Relaxed surfaces of Nb5B6 (Cmmm)

Miller indices refer to the conventional cell with roughly a = 3.2 Å, b = 22.9 Å, c = 3.3 Å. A slab's termination, or an adsorbate's site, needn't be the most stable one. Unless it was free, the lattice is the bulk crystal's, which may come from another functional.

A (010) slab with H added as an adsorbate (24 B, 1 H and 20 Nb atoms), relaxed in RPBE with the first 28 atoms held:
45
Lattice="0 6.6525 0 -6.345 -3.3263 0 0 0 24.412" pbc="T T F"
Nb -3.173 0 6.195
Nb 0 0 6.195
Nb -3.173 3.326 6.195
Nb 0 3.326 6.195
B -4.759 -1.663 6.903
B -4.759 1.663 6.903
B -1.586 1.663 6.903
B -1.586 4.989 6.903
B -3.173 -1.663 7.819
B -3.173 1.663 7.819
B 0 1.663 7.819
B 0 4.989 7.819
Nb -4.759 0 8.768
Nb -1.586 0 8.768
Nb -4.759 3.326 8.768
Nb -1.586 3.326 8.768
B -3.173 -1.663 9.67
B -3.173 1.663 9.67
B 0 1.663 9.67
B 0 4.989 9.67
B -4.759 -1.663 10.635
B -4.759 1.663 10.635
B -1.586 1.663 10.635
B -1.586 4.989 10.635
Nb -3.173 0 11.379
Nb 0 0 11.379
Nb -3.173 3.326 11.379
Nb 0 3.326 11.379
Nb -4.758 -1.663 13.217
Nb -4.759 1.663 13.243
Nb -1.599 1.663 13.256
Nb -1.574 4.989 13.257
B -3.168 -0.012 14.045
B -0.005 0.012 14.043
B -3.168 3.338 14.043
B -0.005 3.314 14.045
B -4.759 0.02 14.957
B -1.586 0 15.023
B -4.759 3.306 14.955
B -1.586 3.326 15.023
Nb -6.333 1.664 15.738
Nb -3.186 1.664 15.738
Nb -6.21 -1.665 15.82
Nb -3.307 -1.665 15.82
H -4.759 -1.664 17.163

A (010) slab with H added as an adsorbate (24 B, 1 H and 20 Nb atoms), relaxed in RPBE with the first 28 atoms held:
45
Lattice="0 6.6525 0 -6.345 -3.3263 0 0 0 24.412" pbc="T T F"
Nb -3.173 -1.663 6.149
Nb -3.173 1.663 6.149
Nb 0 1.663 6.149
Nb 0 4.989 6.149
B -4.759 0 6.911
B -1.586 0 6.911
B -4.759 3.326 6.911
B -1.586 3.326 6.911
B -3.173 0 7.866
B 0 0 7.866
B -3.173 3.326 7.866
B 0 3.326 7.866
Nb -4.759 -1.663 8.662
Nb -4.759 1.663 8.662
Nb -1.586 1.663 8.662
Nb -1.586 4.989 8.662
Nb -3.173 0 10.533
Nb 0 0 10.533
Nb -3.173 3.326 10.533
Nb 0 3.326 10.533
B -4.759 -1.663 11.277
B -4.759 1.663 11.277
B -1.586 1.663 11.277
B -1.586 4.989 11.277
B -3.173 -1.663 12.242
B -3.173 1.663 12.242
B 0 1.663 12.242
B 0 4.989 12.242
Nb -4.759 0 13.142
Nb -1.587 0 13.148
Nb -4.759 3.326 13.132
Nb -1.585 3.326 13.148
B -3.165 1.67 14.095
B -0.007 1.656 14.095
B -3.165 4.982 14.095
B -0.007 4.996 14.095
B -4.759 -1.625 14.965
B -4.759 1.626 14.964
B -1.586 1.663 15.033
B -1.586 4.989 15.033
Nb -6.344 0 15.704
Nb -3.174 0 15.704
Nb -6.241 3.326 15.765
Nb -3.277 3.326 15.765
H -4.759 3.326 17.085

A (010) slab with H added as an adsorbate (24 B, 1 H and 20 Nb atoms), relaxed in RPBE with the first 28 atoms held:
45
Lattice="0 6.6525 0 -6.345 -3.3263 0 0 0 24.412" pbc="T T F"
Nb -3.173 0 6.195
Nb 0 0 6.195
Nb -3.173 3.326 6.195
Nb 0 3.326 6.195
B -4.759 -1.663 6.903
B -4.759 1.663 6.903
B -1.586 1.663 6.903
B -1.586 4.989 6.903
B -3.173 -1.663 7.819
B -3.173 1.663 7.819
B 0 1.663 7.819
B 0 4.989 7.819
Nb -4.759 0 8.768
Nb -1.586 0 8.768
Nb -4.759 3.326 8.768
Nb -1.586 3.326 8.768
B -3.173 -1.663 9.67
B -3.173 1.663 9.67
B 0 1.663 9.67
B 0 4.989 9.67
B -4.759 -1.663 10.635
B -4.759 1.663 10.635
B -1.586 1.663 10.635
B -1.586 4.989 10.635
Nb -3.173 0 11.379
Nb 0 0 11.379
Nb -3.173 3.326 11.379
Nb 0 3.326 11.379
Nb -4.761 -1.663 13.243
Nb -1.584 1.663 13.243
Nb -4.768 1.663 13.25
Nb -1.577 4.989 13.25
B -3.173 0 14.021
B 0 0.004 14.05
B -3.173 3.326 14.021
B 0 3.323 14.05
B -4.763 0.001 14.995
B -1.582 -0.001 14.995
B -4.763 3.326 14.995
B -1.582 3.327 14.995
Nb -3.193 -1.663 15.717
Nb -3.152 1.663 15.717
Nb 0 4.989 15.778
Nb 0 1.663 15.859
H 0 1.663 17.725

A (010) slab with N added as an adsorbate (24 B, 1 N and 20 Nb atoms), relaxed in RPBE with the first 28 atoms held:
45
Lattice="0 6.6525 0 -6.345 -3.3263 0 0 0 24.412" pbc="T T F"
Nb -3.173 0 6.195
Nb 0 0 6.195
Nb -3.173 3.326 6.195
Nb 0 3.326 6.195
B -4.759 -1.663 6.903
B -4.759 1.663 6.903
B -1.586 1.663 6.903
B -1.586 4.989 6.903
B -3.173 -1.663 7.819
B -3.173 1.663 7.819
B 0 1.663 7.819
B 0 4.989 7.819
Nb -4.759 0 8.768
Nb -1.586 0 8.768
Nb -4.759 3.326 8.768
Nb -1.586 3.326 8.768
B -3.173 -1.663 9.67
B -3.173 1.663 9.67
B 0 1.663 9.67
B 0 4.989 9.67
B -4.759 -1.663 10.635
B -4.759 1.663 10.635
B -1.586 1.663 10.635
B -1.586 4.989 10.635
Nb -3.173 0 11.379
Nb 0 0 11.379
Nb -3.173 3.326 11.379
Nb 0 3.326 11.379
Nb -1.586 1.624 13.223
Nb -1.586 5.028 13.223
Nb -4.759 -1.663 13.251
Nb -4.759 1.663 13.251
B -6.323 0 13.948
B -3.195 3.326 13.948
B -3.176 0 14.074
B -6.342 3.326 14.075
B -1.587 3.326 14.836
B -4.767 0 15.03
B -1.586 0 15.043
B -4.751 3.326 15.03
Nb -3.109 1.76 15.748
Nb -0.064 1.76 15.749
Nb -3.109 4.893 15.748
Nb -0.064 4.892 15.749
N -1.587 3.327 16.406

A (010) slab with N added as an adsorbate (24 B, 1 N and 20 Nb atoms), relaxed in RPBE with the first 28 atoms held:
45
Lattice="0 6.6525 0 -6.345 -3.3263 0 0 0 24.412" pbc="T T F"
Nb -3.173 -1.663 6.149
Nb -3.173 1.663 6.149
Nb 0 1.663 6.149
Nb 0 4.989 6.149
B -4.759 0 6.911
B -1.586 0 6.911
B -4.759 3.326 6.911
B -1.586 3.326 6.911
B -3.173 0 7.866
B 0 0 7.866
B -3.173 3.326 7.866
B 0 3.326 7.866
Nb -4.759 -1.663 8.662
Nb -4.759 1.663 8.662
Nb -1.586 1.663 8.662
Nb -1.586 4.989 8.662
Nb -3.173 0 10.533
Nb 0 0 10.533
Nb -3.173 3.326 10.533
Nb 0 3.326 10.533
B -4.759 -1.663 11.277
B -4.759 1.663 11.277
B -1.586 1.663 11.277
B -1.586 4.989 11.277
B -3.173 -1.663 12.242
B -3.173 1.663 12.242
B 0 1.663 12.242
B 0 4.989 12.242
Nb -1.586 0.025 13.136
Nb -1.586 3.302 13.136
Nb -4.759 0 13.156
Nb -4.759 3.326 13.156
B -3.207 -1.663 14.044
B -6.31 1.663 14.044
B -6.344 -1.663 14.12
B -3.174 1.663 14.12
B -1.586 4.99 14.855
B -1.586 1.663 15.033
B -4.773 -1.663 15.078
B -4.744 1.663 15.077
Nb -3.132 -0.08 15.722
Nb -3.132 3.407 15.722
Nb -0.04 3.406 15.722
Nb -0.04 6.573 15.722
N -1.585 4.99 16.404

A (010) slab with OH added as an adsorbate (24 B, 1 H, 20 Nb and 1 O atoms), relaxed in RPBE with the first 24 atoms held:
46
Lattice="0 6.6525 0 -6.345 -3.3263 0 0 0 24.412" pbc="T T F"
Nb -3.173 0 6.195
Nb 0 0 6.195
Nb -3.173 3.326 6.195
Nb 0 3.326 6.195
B -4.759 -1.663 6.903
B -4.759 1.663 6.903
B -1.586 1.663 6.903
B -1.586 4.989 6.903
B -3.173 -1.663 7.819
B -3.173 1.663 7.819
B 0 1.663 7.819
B 0 4.989 7.819
Nb -4.759 0 8.768
Nb -1.586 0 8.768
Nb -4.759 3.326 8.768
Nb -1.586 3.326 8.768
B -3.173 -1.663 9.67
B -3.173 1.663 9.67
B 0 1.663 9.67
B 0 4.989 9.67
B -4.759 -1.663 10.635
B -4.759 1.663 10.635
B -1.586 1.663 10.635
B -1.586 4.989 10.635
Nb -6.344 -3.326 11.372
Nb -6.344 0 11.371
Nb -3.174 0 11.372
Nb -3.173 3.326 11.371
Nb -4.748 -1.662 13.244
Nb -4.77 1.664 13.244
Nb -1.586 1.662 13.223
Nb -1.586 4.992 13.244
B -6.339 -3.311 14.035
B -6.341 -0.012 14.026
B -3.178 0.015 14.035
B -3.177 3.314 14.026
B -4.761 -0.001 15.005
B -1.586 -0.029 14.97
B -4.756 3.325 15.005
B -1.586 3.356 14.96
Nb -3.201 -1.669 15.725
Nb -6.317 1.658 15.725
Nb -3.075 1.669 15.82
Nb -0.098 1.669 15.82
O -1.586 1.625 17.461
H -1.586 2.461 17.959

A (010) slab with OH added as an adsorbate (24 B, 1 H, 20 Nb and 1 O atoms), relaxed in RPBE with the first 20 atoms held:
46
Lattice="0 6.6525 0 -6.345 -3.3263 0 0 0 24.412" pbc="T T F"
Nb -3.173 -1.663 6.149
Nb -3.173 1.663 6.149
Nb 0 1.663 6.149
Nb 0 4.989 6.149
B -4.759 0 6.911
B -1.586 0 6.911
B -4.759 3.326 6.911
B -1.586 3.326 6.911
B -3.173 0 7.866
B 0 0 7.866
B -3.173 3.326 7.866
B 0 3.326 7.866
Nb -4.759 -1.663 8.662
Nb -4.759 1.663 8.662
Nb -1.586 1.663 8.662
Nb -1.586 4.989 8.662
Nb -3.173 0 10.533
Nb 0 0 10.533
Nb -3.173 3.326 10.533
Nb 0 3.326 10.533
B -4.759 -1.663 11.271
B -4.759 1.663 11.271
B -1.586 1.66 11.266
B -1.586 4.992 11.268
B -6.344 -1.666 12.227
B -3.175 -1.66 12.228
B -6.343 1.666 12.228
B -3.174 1.66 12.227
Nb -4.761 0 13.138
Nb -1.586 -0.001 13.134
Nb -4.757 3.326 13.138
Nb -1.586 3.327 13.136
B -6.338 -1.669 14.082
B -3.181 -1.657 14.087
B -6.336 1.669 14.087
B -3.18 1.657 14.082
B -4.761 -1.664 15.019
B -4.757 1.662 15.019
B -1.586 1.708 14.959
B -1.586 4.94 14.964
Nb -6.324 -0.004 15.693
Nb -3.194 3.323 15.693
Nb -3.082 0.001 15.768
Nb -0.09 0.001 15.768
O -1.586 -0.048 17.411
H -1.586 0.798 17.892

A (010) slab with OH added as an adsorbate (24 B, 1 H, 20 Nb and 1 O atoms), relaxed in RPBE with the first 24 atoms held:
46
Lattice="0 6.6525 0 -6.345 -3.3263 0 0 0 24.412" pbc="T T F"
Nb -3.173 0 6.195
Nb 0 0 6.195
Nb -3.173 3.326 6.195
Nb 0 3.326 6.195
B -4.759 -1.663 6.903
B -4.759 1.663 6.903
B -1.586 1.663 6.903
B -1.586 4.989 6.903
B -3.173 -1.663 7.819
B -3.173 1.663 7.819
B 0 1.663 7.819
B 0 4.989 7.819
Nb -4.759 0 8.768
Nb -1.586 0 8.768
Nb -4.759 3.326 8.768
Nb -1.586 3.326 8.768
B -3.173 -1.663 9.67
B -3.173 1.663 9.67
B 0 1.663 9.67
B 0 4.989 9.67
B -4.759 -1.663 10.635
B -4.759 1.663 10.635
B -1.586 1.663 10.635
B -1.586 4.989 10.635
Nb -3.173 0.002 11.368
Nb 0 0 11.375
Nb -3.173 3.324 11.368
Nb 0 3.326 11.375
Nb -4.751 -1.664 13.24
Nb -4.751 1.665 13.238
Nb -1.594 1.665 13.238
Nb -1.594 4.988 13.24
B -6.344 -0.001 14.005
B -3.173 -0.003 14.032
B -0.002 -0.001 14.005
B -3.173 3.338 14.045
B -4.749 -0.005 14.994
B -1.597 -0.005 14.994
B -4.753 3.327 14.995
B -1.592 3.327 14.995
Nb -6.341 -1.667 15.693
Nb -3.173 1.665 15.744
Nb -0.004 4.986 15.693
Nb -3.173 4.984 15.928
O -3.176 4.892 17.864
H -3.191 4.454 18.724

A (171) slab (36 B and 30 Nb atoms), relaxed in r2SCAN+rVV10:
66
Lattice="4.562 0 0 -1.5103 13.9 0 0 0 25.2301" pbc="T T F"
Nb 3.045 2.502 7.475
B 1.873 4.455 7.535
B 0.778 3.156 7.838
Nb 0.564 10.876 7.763
B -0.603 12.89 7.924
Nb -0.435 5.231 8.104
B 2.872 11.521 8.15
B 2.979 7.366 8.214
B 1.848 6.014 8.269
Nb 1.675 13.531 8.261
Nb 0.669 7.995 8.547
Nb 0.908 1.164 9.178
B -0.308 3.204 9.318
Nb 2.96 9.51 9.465
B 3.17 1.767 9.649
B 1.774 11.637 9.656
Nb 1.955 3.942 9.867
B 0.677 10.128 9.949
B 0.775 6.117 9.979
Nb -0.498 12.239 10.135
B -0.322 4.679 10.358
Nb 3.043 6.701 10.44
B 2.067 1.886 11.148
Nb 1.76 13.754 11.087
Nb 0.769 8.199 11.406
B 0.988 0.458 11.518
B -0.424 10.295 11.493
Nb -0.217 2.611 11.683
B 3.055 8.82 11.841
B 3.153 4.793 11.857
Nb 1.862 10.915 11.926
B 2.062 3.348 12.218
Nb 0.859 5.39 12.273
B 4.464 0.573 13.012
Nb -0.406 12.432 12.957
Nb 3.154 6.907 13.304
B 1.961 9.002 13.389
B 1.863 13.029 13.373
Nb 2.181 1.311 13.547
B 0.976 3.464 13.712
B 0.877 7.527 13.737
Nb -0.315 9.623 13.824
B -0.103 2.036 14.082
Nb 3.256 4.068 14.143
Nb 1.973 11.12 14.79
B 0.775 13.143 14.872
Nb 0.952 5.582 15.095
B -0.224 7.694 15.281
B -0.322 11.705 15.251
Nb -1.501 13.88 15.364
B 3.356 2.155 15.581
B 3.241 6.185 15.574
Nb 2.056 8.312 15.765
B 2.272 0.718 15.912
Nb 1.056 2.758 16.052
Nb -0.215 9.827 16.683
Nb 3.34 4.291 16.969
B 2.036 10.456 17.017
B 3.167 11.808 16.961
B 2.143 6.301 17.08
Nb 0.889 12.591 17.126
B 1.057 4.932 17.307
B 1.186 0.766 17.392
Nb -0.11 6.946 17.467
B -1.419 13.367 17.695
Nb 3.481 1.42 17.755

A (0 12 1) slab (42 B and 35 Nb atoms), relaxed in r2SCAN+rVV10:
77
Lattice="3.1502 0 0 -1.5751 22.838 0 0 0 26.2331" pbc="T T F"
B 1.575 22.367 7.525
Nb 1.575 1.232 7.644
B 0 8.865 7.875
Nb 1.575 10.589 7.941
B 0 21.829 8.028
B 0 18.217 8.224
Nb 1.575 20.049 8.295
B 1.575 8.334 8.45
Nb 0 6.567 8.538
B 1.575 17.667 8.742
Nb 0 15.918 8.834
B 0 2.325 9.072
Nb 1.575 4.164 9.219
B 0 11.653 9.399
Nb 1.575 13.492 9.501
B 0 20.976 9.82
Nb 0 -0.001 9.871
B 1.575 1.863 9.861
Nb 0 9.382 10.144
B 1.575 11.16 10.234
Nb 0 18.72 10.484
B 0 5.219 10.647
B 1.575 20.49 10.634
Nb 1.575 7.024 10.856
B 0 14.546 10.955
Nb 1.575 16.359 11.153
B 1.575 0.971 11.448
Nb 0 2.858 11.466
B 1.575 4.735 11.479
Nb 0 12.223 11.7
B 1.575 14.034 11.832
Nb 0 21.534 12.126
B 0 0.496 12.277
B 0 8.067 12.35
Nb 1.575 9.866 12.513
B 0 17.393 12.683
Nb 1.575 19.208 12.888
B 1.575 3.849 13.063
Nb 0 5.721 13.117
B 1.575 7.593 13.17
Nb 0 15.072 13.345
B 1.575 16.887 13.55
Nb 1.575 1.576 13.72
B 0 3.375 13.883
B 0 10.945 13.956
Nb 1.575 12.746 14.107
B 0 20.246 14.401
Nb 1.575 22.057 14.533
B 1.575 6.706 14.754
Nb 0 8.584 14.767
B 1.575 10.471 14.785
Nb 0 17.921 15.08
B 1.575 19.733 15.278
Nb 1.575 4.418 15.377
B 0 6.223 15.587
B 0 13.79 15.599
Nb 1.575 15.56 15.749
B 1.575 0.282 15.999
Nb 0 2.06 16.089
B 1.575 9.579 16.372
Nb 0 11.443 16.362
B 1.575 13.304 16.413
Nb 0 20.787 16.732
B 1.575 22.627 16.834
Nb 1.575 7.278 17.014
B 0 9.117 17.161
Nb 1.575 18.362 17.399
B 0 16.612 17.491
Nb 0 4.875 17.695
B 1.575 3.108 17.783
Nb 0 14.23 17.939
B 1.575 16.063 18.009
B 1.575 12.451 18.205
Nb 1.575 0.853 18.292
B 0 2.577 18.358
Nb 1.575 10.21 18.589
B 0 11.913 18.708

A (1 15 0) slab (48 B and 40 Nb atoms), relaxed in r2SCAN+rVV10:
88
Lattice="3.2997 0 0 0 26.2265 0 0 0 24.9726" pbc="T T F"
Nb 1.65 13.398 7.59
Nb 0 23.77 7.562
B 1.65 25.449 7.586
B 1.65 0.95 7.715
B 0 15.039 7.65
Nb 1.65 18.566 7.839
Nb 0 2.741 7.855
B 1.65 4.501 7.922
B 0 16.94 7.927
Nb 0 8.02 7.973
B 1.65 6.376 8.109
Nb 1.65 10.427 8.812
Nb 0 20.879 8.772
B 1.65 22.63 8.826
B 0 12.219 8.876
B 1.65 24.412 9.045
Nb 1.65 15.81 9.079
B 0 14.032 9.165
Nb 0 26.216 9.164
B 1.65 1.756 9.301
Nb 0 5.307 9.32
B 1.65 3.551 9.461
Nb 0 18.059 10.134
B 1.65 19.767 10.092
B 0 9.313 10.154
Nb 1.65 7.576 10.268
B 1.65 21.583 10.313
B 0 11.183 10.402
Nb 1.65 12.958 10.468
Nb 0 23.387 10.533
B 1.65 25.191 10.68
Nb 0 2.528 10.844
B 1.65 0.798 10.866
Nb 0 15.19 11.442
B 1.65 16.923 11.455
Nb 1.65 4.734 11.733
B 0 6.481 11.658
B 1.65 18.762 11.665
B 0 8.377 11.843
Nb 1.65 10.118 11.784
Nb 0 20.557 11.808
B 1.65 22.342 11.991
B 1.65 24.18 12.205
Nb 0 25.926 12.199
Nb 0 12.337 12.773
B 1.65 14.083 12.768
B 1.65 15.921 12.981
B 0 3.66 13.13
Nb 1.65 1.918 13.188
Nb 1.65 7.303 13.24
Nb 0 17.707 13.165
B 0 5.556 13.315
B 1.65 19.501 13.308
B 1.65 21.34 13.518
Nb 0 23.073 13.531
Nb 0 9.509 14.129
B 1.65 11.239 14.106
B 1.65 13.072 14.293
Nb 0 14.877 14.44
Nb 1.65 25.306 14.505
B 0 0.854 14.57
Nb 1.65 4.461 14.705
B 1.65 16.68 14.66
B 0 2.724 14.818
Nb 0 20.205 14.839
B 1.65 18.497 14.881
B 1.65 8.486 15.512
Nb 0 6.73 15.653
B 1.65 10.281 15.672
Nb 0 12.047 15.809
B 0 24.231 15.808
B 1.65 13.851 15.927
Nb 1.65 22.453 15.893
B 1.65 15.633 16.147
B 0 26.044 16.096
Nb 1.65 1.61 16.161
Nb 0 17.384 16.2
B 1.65 5.661 16.864
Nb 0 4.017 17
B 0 21.323 17.045
B 1.65 7.536 17.05
Nb 0 9.296 17.118
Nb 1.65 19.697 17.133
B 1.65 11.087 17.258
B 0 23.224 17.323
B 1.65 12.814 17.387
Nb 0 14.493 17.411
Nb 1.65 24.865 17.382

A (191) slab (42 B and 35 Nb atoms), relaxed in r2SCAN+rVV10 with the first 30 atoms held:
77
Lattice="4.562 0 0 0.665 15.3214 0 0 0 27.1052" pbc="T T F"
Nb 1.647 14.321 11.25
B 3.157 2.428 11.271
Nb 1.964 4.575 11.671
B 0.771 6.721 12.07
Nb 2.946 10.149 12.092
B 4.245 5.245 12.275
B 1.753 12.238 12.44
Nb 3.263 0.354 12.469
Nb 3.052 7.27 12.565
B 0.665 10.708 12.595
B 2.07 2.379 12.76
Nb 4.034 12.797 12.943
B 0.982 0.904 12.964
Nb 4.351 3.05 13.364
B 3.157 5.196 13.763
Nb 0.771 8.624 13.785
B 2.07 3.721 13.968
B 4.139 10.713 14.133
Nb 1.753 14.151 14.162
Nb 0.876 5.745 14.258
B 3.052 9.183 14.288
B 4.456 0.854 14.453
Nb 1.858 11.272 14.636
B 4.034 14.7 14.657
Nb 2.175 1.525 15.057
B 0.982 3.671 15.457
Nb 3.157 7.099 15.478
B 4.456 2.196 15.661
B 1.964 9.188 15.826
Nb 4.139 12.626 15.855
Nb 0.624 4.917 7.561
B 4.064 6.856 7.774
B 2.932 5.555 7.916
Nb 1.737 7.57 8.411
B 4.022 8.344 8.697
B 0.594 9.696 8.783
Nb 2.728 13.244 8.776
Nb 3.08 3.489 9.1
Nb 2.843 10.294 9.204
B 5.023 13.841 9.227
B 1.555 15.233 9.153
B 1.859 5.434 9.419
Nb 3.17 0.508 9.588
B 0.772 4.008 9.628
Nb 4.13 6.114 10.041
Nb 0.566 11.686 10.313
B 2.954 8.263 10.385
B 1.854 6.795 10.598
Nb 0.899 1.869 10.704
B 3.935 13.773 10.751
Nb 0.664 8.788 10.917
B 2.845 12.242 10.87
B 4.239 3.903 11.055
Nb 3.262 4.2 15.961
B 0.874 7.675 15.985
B 2.941 14.638 16.142
Nb 4.235 9.77 16.422
B 1.847 13.162 16.35
Nb 0.667 15.315 16.713
Nb 0.967 5.58 17.085
B 3.357 2.137 17.175
B 2.272 0.663 17.342
B 4.342 7.606 17.463
Nb 1.953 11.121 17.541
B 3.257 6.122 17.619
Nb 1.06 2.668 17.71
Nb 2.043 8.14 17.991
B 4.212 11.702 17.968
B 0.779 13.062 18.066
Nb 3.063 13.827 18.318
B 1.182 0.537 18.82
Nb 3.361 4.11 18.805
B 0.749 14.534 18.97
B 1.064 4.678 19.241
B 2.158 6.053 19.17
Nb 3.479 1.152 19.252
Nb 4.491 6.658 19.537

A (0 10 1) slab (36 B and 30 Nb atoms), relaxed in r2SCAN+rVV10 with the first 24 atoms held:
66
Lattice="3.1502 0 0 -1.5751 20.0452 0 0 0 26.1083" pbc="T T F"
B 0 8.958 11.138
B 1.575 14.914 11.222
Nb 1.575 10.743 11.456
Nb 0 6.586 11.67
B 0 2.416 11.905
B 1.575 8.371 11.989
Nb 1.575 4.193 12.233
B 0 18.175 12.306
Nb 0 0 12.5
B 1.575 1.871 12.694
Nb 0 15.852 12.768
B 0 11.674 13.012
B 1.575 17.63 13.096
Nb 1.575 13.459 13.33
Nb 0 9.302 13.544
B 0 5.131 13.779
B 1.575 11.087 13.863
Nb 1.575 6.909 14.107
B 1.575 0.845 14.181
Nb 0 2.716 14.374
B 1.575 4.586 14.568
Nb 0 18.568 14.642
B 0 14.39 14.886
B 0 0.3 14.97
B 0 3.575 7.545
Nb 1.575 5.295 7.765
Nb 0 1.239 7.998
B 1.575 3.004 8.081
B 1.575 17.024 8.261
Nb 0 18.776 8.5
B 0 12.825 8.639
B 0 16.43 8.688
Nb 1.575 14.648 8.85
Nb -0.001 10.483 9.103
B 1.575 12.234 9.116
B 0 6.228 9.315
Nb 1.575 8.043 9.592
Nb 0 3.905 9.842
B 1.575 19.741 10.002
B 1.575 5.662 10.105
Nb 1.575 1.481 10.337
B 0 15.47 10.428
Nb 1.575 17.332 10.653
B 0 19.188 10.798
Nb 0 13.162 10.927
Nb 1.575 16.165 15.177
Nb 0 12.015 15.442
B 0 7.837 15.669
B 1.575 13.801 15.746
Nb 1.575 9.592 15.956
B 1.575 3.572 16.065
Nb 0 5.429 16.226
B 1.575 7.286 16.442
Nb 1.575 1.22 16.495
B 0 3.045 16.811
B 0 17.109 16.929
Nb 1.575 18.864 17.004
Nb 0 14.735 17.281
B 1.575 16.503 17.454
B 0 10.505 17.742
Nb 1.575 12.246 17.808
Nb 0 8.091 18.033
B 1.575 6.29 18.149
B 1.575 9.923 18.236
Nb 1.575 4.018 18.33
B 0 5.706 18.605

A (1 11 1) slab (42 B and 35 Nb atoms), relaxed in r2SCAN+rVV10 with the first 33 atoms held:
77
Lattice="4.562 0 0 -1.7216 16.9311 0 0 0 27.2203" pbc="T T F"
Nb 2.84 7.527 11.383
Nb 2.946 4.615 11.566
B 0.348 13.901 11.622
B -0.74 12.413 11.678
B 0.559 8.024 11.93
B 1.647 9.512 11.874
Nb 4.245 0.379 11.986
Nb 2.629 14.398 12.17
B 1.964 0.885 12.543
B 3.052 2.423 12.542
Nb -0.634 10.119 12.542
Nb 0.665 5.84 12.915
Nb 0.771 2.928 13.098
B 1.647 10.726 13.21
B 2.735 12.215 13.155
B -0.528 7.826 13.406
B 2.946 6.337 13.462
Nb 0.348 15.624 13.519
Nb 0.454 12.712 13.702
B 0.876 0.736 14.074
Nb 1.753 8.433 14.074
B 2.629 16.129 14.075
Nb 3.052 4.154 14.447
Nb 3.157 1.242 14.63
B -0.528 9.04 14.743
B 0.559 10.528 14.687
B 1.858 6.139 14.938
B 0.771 4.651 14.994
Nb 2.735 13.937 15.051
Nb 2.84 11.025 15.234
Nb -0.423 6.746 15.606
B 0.454 14.443 15.607
B 1.541 15.981 15.606
Nb 1.601 5.426 7.574
B 3.931 5.996 8.023
B 0.479 7.366 8.076
Nb 2.613 10.903 8.406
Nb 2.744 7.912 8.561
B 0.347 11.476 8.897
B 1.45 12.809 8.879
Nb 4.028 3.841 8.954
B 1.747 4.289 9.54
B 2.845 5.783 9.532
Nb -0.855 13.451 9.597
Nb 0.475 9.241 9.785
B 1.424 14.186 9.927
Nb 0.573 6.268 10.128
B 2.555 15.525 10.171
B 2.742 9.714 10.377
B -0.736 11.199 10.352
Nb 1.891 2.061 10.49
Nb 0.249 16.059 10.667
B 4.139 2.602 11.05
B 0.662 4.074 11.001
Nb 1.534 11.803 11.042
Nb 0.88 2.478 15.935
B 2.946 8.819 16.19
Nb -0.742 16.467 16.243
B 1.866 7.365 16.286
B -0.31 4.427 16.447
B 3.152 2.946 16.517
Nb 0.552 12.277 16.53
Nb 0.652 9.328 16.725
B 2.832 12.821 17.034
Nb 1.983 5.043 17.073
B -0.638 14.211 17.11
Nb 3.268 0.802 17.494
Nb 1.659 14.773 17.616
B 0.78 7.114 17.713
B -0.314 5.67 17.762
B 0.954 1.363 17.968
B 2.093 2.701 18.178
Nb 3.047 7.543 18.255
Nb -0.185 3.433 18.542
B 2.054 4.086 19.249
B 3.184 5.401 19.221
Nb 0.938 5.989 19.661

A (100) slab (42 B and 35 Nb atoms), relaxed in r2SCAN+rVV10:
77
Lattice="3.2997 0 0 0 22.7695 0 0 0 24.2306" pbc="T T F"
Nb 1.65 4.475 7.423
Nb 1.65 18.294 7.423
Nb 0 0 7.499
B 1.65 1.809 7.49
B 0 6.091 7.483
Nb 0 8.848 7.467
B 1.65 10.486 7.474
B 1.65 12.284 7.474
Nb 0 13.921 7.467
B 0 16.678 7.483
B 1.65 20.961 7.49
Nb 0 2.625 8.922
Nb 1.65 6.965 8.895
Nb 0 11.385 8.946
Nb 1.65 15.804 8.895
Nb 0 20.145 8.922
B 1.65 0.897 8.997
B 0 5.148 8.984
B 1.65 9.515 8.988
B 1.65 13.254 8.988
B 0 17.622 8.984
B 1.65 21.873 8.997
B 1.65 1.856 10.549
Nb 1.65 4.427 10.527
B 0 6.201 10.534
Nb 0 8.785 10.541
Nb 0 13.985 10.541
B 0 16.568 10.534
Nb 1.65 18.342 10.527
B 1.65 20.914 10.549
Nb 0 0 10.556
B 1.65 10.477 10.554
B 1.65 12.292 10.554
B 1.65 0.906 12.115
Nb 0 2.601 12.115
B 0 5.183 12.115
Nb 1.65 6.949 12.115
B 1.65 9.527 12.115
Nb 0 11.385 12.115
B 1.65 13.243 12.115
Nb 1.65 15.821 12.115
B 0 17.586 12.115
Nb 0 20.168 12.115
B 1.65 21.864 12.115
Nb 0 0 13.675
B 1.65 1.856 13.681
Nb 1.65 4.427 13.703
B 0 6.201 13.696
Nb 0 8.785 13.689
B 1.65 10.477 13.676
B 1.65 12.292 13.676
Nb 0 13.985 13.689
B 0 16.568 13.696
Nb 1.65 18.342 13.703
B 1.65 20.914 13.681
B 1.65 0.897 15.233
B 0 5.148 15.247
B 1.65 9.515 15.243
B 1.65 13.254 15.243
B 0 17.622 15.247
B 1.65 21.873 15.233
Nb 0 2.625 15.308
Nb 1.65 6.965 15.335
Nb 0 11.385 15.285
Nb 1.65 15.804 15.335
Nb 0 20.145 15.308
Nb 0 0 16.732
B 1.65 1.809 16.741
B 0 6.091 16.748
B 0 16.678 16.748
B 1.65 20.961 16.741
Nb 1.65 4.475 16.808
Nb 0 8.848 16.763
B 1.65 10.486 16.757
B 1.65 12.284 16.757
Nb 0 13.921 16.763
Nb 1.65 18.294 16.808
